Relaxed crystal structures

GeSi23O48 (Cmmm), no spin, relaxed in r2SCAN:
{"group": "Cmmm", "cell": {"a": 11.876, "b": 11.861, "c": 8.036}, "sites": [["Ge", "2a", 0, 0, 0], ["Si", "2b", 0.5, 0, 0], ["Si", "4e", 0.25, 0.25, 0], ["Si", "4k", 0, 0, 0.336], ["Si", "4l", 0, 0.5, 0.3337], ["Si", "8m", 0.25, 0.25, 0.3336], ["Si", "4h", 0.2498, 0, 0.5], ["Si", "4j", 0, 0.2509, 0.5], ["Si", "8o", 0.2519, 0, 0.1675], ["Si", "8n", 0, 0.2512, 0.1678], ["O", "4g", 0.1582, 0, 0], ["O", "4g", 0.3488, 0, 0], ["O", "8p", 0.0965, 0.2493, 0], ["O", "8o", 0.154, 0, 0.3335], ["O", "8o", 0.3474, 0, 0.3338], ["O", "16r", 0.097, 0.2513, 0.3342], ["O", "4j", 0, 0.097, 0.5], ["O", "4j", 0, 0.4035, 0.5], ["O", "8q", 0.2496, 0.1531, 0.5], ["O", "8n", 0, 0.0997, 0.1755], ["O", "8n", 0, 0.4032, 0.1669], ["O", "16r", 0.2505, 0.1533, 0.1669]]}

GeSi3O8 (Immm), relaxed in r2SCAN:
{"group": "Immm", "cell": {"a": 6.028, "b": 5.979, "c": 5.446}, "sites": [["Ge", "2a", 0, 0, 0], ["Si", "2c", 0.5, 0.5, 0], ["Si", "4j", 0.5, 0, 0.2491], ["O", "4e", 0.3119, 0, 0], ["O", "4f", 0.1907, 0.5, 0], ["O", "8l", 0, 0.198, 0.2615]]}
